Relaxed surfaces of PtSiSb (Pbca)

Miller indices refer to the conventional cell with roughly a = 6.4 Å, b = 6.4 Å, c = 11.4 Å. A slab's termination, or an adsorbate's site, needn't be the most stable one. Unless it was free, the lattice is the bulk crystal's, which may come from another functional.

A (001) slab (8 Pt, 8 Sb and 8 Si atoms), relaxed in r2SCAN:
24
Lattice="6.358 0 0 0 6.3752 0 0 0 24.0503" pbc="T T F"
Sb 2.449 0.017 7.075
Sb 0.73 3.204 7.075
Pt 3.251 2.361 7.981
Pt 6.286 5.549 7.981
Si 5.479 1.474 8.207
Si 4.058 4.661 8.207
Si 2.232 1.69 9.956
Si 0.948 4.877 9.956
Pt 0.065 0.773 10.38
Pt 3.114 3.96 10.38
Sb 3.905 0.061 11.129
Sb 5.632 3.249 11.129
Sb 0.726 0.061 12.922
Sb 2.453 3.249 12.922
Pt 3.244 0.773 13.671
Pt 6.293 3.96 13.671
Si 5.411 1.69 14.094
Si 4.127 4.877 14.094
Si 2.3 1.474 15.843
Si 0.879 4.661 15.843
Pt 0.072 2.361 16.069
Pt 3.107 5.549 16.069
Sb 5.628 0.017 16.975
Sb 3.909 3.204 16.975

A (010) slab (16 Pt, 16 Sb and 16 Si atoms), relaxed in r2SCAN:
48
Lattice="6.358 0 0 0 11.5523 0 0 0 26.946" pbc="T T F"
Sb 0.863 7.904 7.317
Sb 4.042 9.424 7.317
Pt 3.247 7.003 8.045
Pt 0.068 10.325 8.045
Si 5.376 0.724 8.75
Si 2.197 5.052 8.75
Si 5.462 6.493 8.69
Si 2.283 10.836 8.69
Pt 3.291 1.235 9.64
Pt 0.112 4.541 9.64
Sb 0.776 2.029 10.15
Sb 3.955 3.747 10.15
Sb 2.387 7.824 10.395
Sb 5.566 9.505 10.395
Pt 6.261 7.003 11.079
Pt 3.082 10.325 11.079
Si 4.129 0.836 11.803
Si 0.95 4.94 11.803
Si 4.094 6.6 11.968
Si 0.915 10.729 11.968
Pt 6.301 1.236 12.723
Pt 3.122 4.54 12.723
Sb 2.456 2.01 13.417
Sb 5.635 3.766 13.417
Sb 0.723 7.786 13.529
Sb 3.902 9.542 13.529
Pt 3.236 7.012 14.223
Pt 0.057 10.316 14.223
Si 5.443 0.824 14.978
Si 2.264 4.953 14.978
Si 5.408 6.612 15.143
Si 2.229 10.716 15.143
Pt 3.276 1.227 15.868
Pt 0.097 4.549 15.868
Sb 0.792 2.047 16.551
Sb 3.971 3.729 16.551
Sb 2.403 7.806 16.796
Sb 5.582 9.523 16.796
Pt 6.246 7.011 17.306
Pt 3.067 10.317 17.306
Si 4.161 6.5 18.196
Si 0.982 10.829 18.196
Si 4.075 0.716 18.256
Si 0.896 5.06 18.256
Pt 6.29 1.227 18.901
Pt 3.111 4.549 18.901
Sb 2.316 2.128 19.629
Sb 5.495 3.648 19.629

A (100) slab (16 Pt, 16 Sb and 16 Si atoms), relaxed in r2SCAN:
48
Lattice="6.3752 0 0 0 11.5523 0 0 0 25.6604" pbc="T T F"
Sb 3.128 2.122 7.271
Si 1.716 5.042 7.34
Sb 0.06 7.898 7.271
Si 1.472 10.818 7.34
Pt 3.829 4.582 8.233
Pt 5.734 10.358 8.233
Pt 0.75 1.247 8.296
Pt 2.437 7.024 8.296
Sb 6.304 3.782 8.705
Sb 3.259 9.559 8.705
Si 4.783 0.895 8.918
Si 4.78 6.671 8.918
Si 1.749 0.791 10.327
Si 1.438 6.567 10.327
Sb 3.164 3.696 10.575
Sb 0.024 9.472 10.575
Pt 3.954 1.181 11.185
Pt 5.609 6.957 11.185
Pt 0.699 4.49 11.313
Pt 2.489 10.266 11.313
Sb 0.04 1.933 11.938
Sb 3.147 7.709 11.938
Si 4.838 4.894 12.164
Si 4.725 10.671 12.164
Si 1.65 4.894 13.497
Si 1.537 10.671 13.497
Sb 3.228 1.933 13.723
Sb 6.335 7.709 13.723
Pt 3.886 4.49 14.348
Pt 5.677 10.266 14.348
Pt 0.767 1.181 14.475
Pt 2.421 6.957 14.475
Sb 6.352 3.696 15.085
Sb 3.211 9.472 15.085
Si 4.937 0.791 15.333
Si 4.626 6.567 15.333
Si 1.595 0.895 16.743
Si 1.592 6.671 16.743
Sb 3.116 3.782 16.955
Sb 0.071 9.559 16.955
Pt 3.938 1.247 17.365
Pt 0.641 4.582 17.427
Pt 5.625 7.024 17.365
Pt 2.546 10.358 17.427
Si 4.903 5.042 18.321
Si 4.66 10.818 18.321
Sb 6.315 2.122 18.389
Sb 3.247 7.898 18.389

A (112) slab (24 Pt, 24 Sb and 24 Si atoms), relaxed in r2SCAN:
72
Lattice="9.0037 0 0 -0.0242 14.6466 0 0 0 25.1566" pbc="T T F"
Sb 2.555 11.111 7.434
Sb 1.301 7.079 7.709
Si 7.162 9.597 7.751
Si 5.252 14.548 7.814
Si 3.919 7.506 8.218
Sb 4.073 3.205 8.25
Pt 4.95 9.649 8.414
Si 0.618 14.447 8.383
Pt 0.341 9.504 8.486
Sb 8.436 3.014 8.703
Pt 2.849 13.579 8.753
Pt 7.424 13.754 8.808
Sb 5.22 12.2 9.169
Pt 1.822 1.655 9.314
Pt 6.12 1.608 9.404
Pt 3.993 5.603 9.528
Pt 8.371 5.523 9.64
Si 3.949 0.741 9.89
Sb 8.539 11.642 9.943
Si 8.462 7.85 9.974
Sb 2.682 9.559 9.961
Si 6.167 5.456 10.408
Sb 6.222 8.916 10.724
Si 1.854 12.607 10.694
Si 7.172 0.085 10.925
Sb 2.69 3.701 10.916
Si 2.783 7.095 10.983
Sb 0.51 0.99 11.576
Si 0.333 4.627 11.556
Sb 6.229 3.141 11.669
Si 5.073 11.857 11.768
Pt 4.983 6.909 12.028
Pt 0.595 7 11.978
Pt 2.88 11.012 12.249
Pt 7.25 10.932 12.289
Sb 3.982 0.304 12.419
Sb 0.556 9.617 12.738
Pt 1.634 13.556 12.908
Pt 6.268 13.636 12.868
Pt 8.559 3.012 13.129
Pt 3.943 2.921 13.178
Si 8.445 12.711 13.389
Sb 7.313 6.78 13.487
Si 4.206 5.294 13.601
Sb 4.028 8.931 13.58
Si 1.755 2.827 14.174
Sb 1.848 6.22 14.241
Si 6.37 9.836 14.232
Sb 7.32 1.006 14.433
Si 2.66 11.961 14.462
Si 7.375 4.465 14.748
Sb 1.857 0.363 15.196
Si 5.08 2.071 15.183
Sb 4.979 12.926 15.214
Si 0.589 9.18 15.267
Pt 5.171 4.398 15.516
Pt 0.545 4.319 15.629
Pt 2.716 8.266 15.843
Pt 7.422 8.314 15.753
Sb 8.297 12.368 15.988
Pt 6.094 10.814 16.348
Pt 1.665 10.989 16.404
Sb 5.106 6.907 16.454
Pt 8.592 0.272 16.743
Pt 4.197 0.417 16.671
Si 3.896 10.12 16.773
Si 0.62 2.415 16.938
Sb 0.465 6.716 16.907
Si 8.266 10.02 17.343
Si 6.38 0.324 17.406
Sb 3.237 2.842 17.448
Sb 1.959 13.457 17.723
